Relaxed surfaces of CdSnSb2 (I-42d)

Miller indices refer to the conventional cell with roughly a = 6.6 Å, c = 13.0 Å. A slab's termination, or an adsorbate's site, needn't be the most stable one. Unless it was free, the lattice is the bulk crystal's, which may come from another functional.

A (001) slab (8 Cd, 16 Sb and 8 Sn atoms), relaxed in r2SCAN+rVV10:
32
Lattice="6.5306 0 0 0 13.0613 0 0 0 27.2844" pbc="T T F"
Sb 4.378 2.338 7.065
Sb 2.153 4.192 7.065
Sn 0 9.796 8.573
Sn 0 3.265 8.763
Cd 3.735 0.525 9.039
Cd 2.796 6.006 9.039
Sb 1.555 8.169 10.324
Sb 4.975 11.423 10.324
Sb 1.534 1.556 10.451
Sb 4.997 4.975 10.451
Cd 3.265 3.265 11.917
Cd 3.265 9.796 11.879
Sn 0.018 6.594 12.127
Sn 6.513 12.998 12.127
Sb 4.898 1.679 13.642
Sb 1.633 4.852 13.642
Sb 4.898 8.309 13.642
Sb 1.633 11.283 13.642
Sn 3.247 6.594 15.157
Sn 3.283 12.998 15.157
Cd 0 3.265 15.367
Cd 0 9.796 15.405
Sb 1.731 1.556 16.833
Sb 4.799 4.975 16.833
Sb 1.71 8.169 16.96
Sb 4.821 11.423 16.96
Cd 6.061 0.525 18.245
Cd 0.47 6.006 18.245
Sn 3.265 3.265 18.521
Sn 3.265 9.796 18.711
Sb 5.418 2.338 20.219
Sb 1.112 4.192 20.219

A (114) slab (8 Cd, 16 Sb and 8 Sn atoms), relaxed in r2SCAN+rVV10 with the first 16 atoms held:
32
Lattice="9.2357 0 0 4.6178 11.2663 0 0 0 23.6463" pbc="T T F"
Sn 2.309 3.65 9.84
Cd 6.927 3.65 9.84
Sb 6.936 6.459 9.845
Sb 11.536 6.474 9.835
Sn 4.618 7.39 11.162
Cd 9.236 7.39 11.162
Sb 4.627 10.214 11.157
Sb 9.227 10.2 11.167
Sb 2.318 2.674 12.489
Sb 6.918 2.688 12.479
Cd 6.927 11.131 12.484
Sn 11.545 11.131 12.484
Cd 4.618 3.605 13.807
Sn 9.236 3.605 13.807
Sb 4.609 6.414 13.812
Sb 9.244 6.428 13.802
Sb 11.487 10.792 6.844
Sb 7.022 10.649 7.159
Sn 5.932 8.22 7.814
Cd 12.217 8.365 7.876
Sb 4.609 2.94 8.327
Sb 9.254 2.962 8.298
Cd 9.132 0.153 8.534
Sn 4.762 0.13 8.604
Cd 11.543 7.669 14.669
Sb 6.657 9.768 15.001
Sb 11.402 10.403 15.265
Sn 6.937 6.926 15.501
Sn 4.144 0.136 15.726
Cd 9.312 0.331 15.849
Sb 3.645 2.752 16.433
Sb 10.016 2.912 16.503
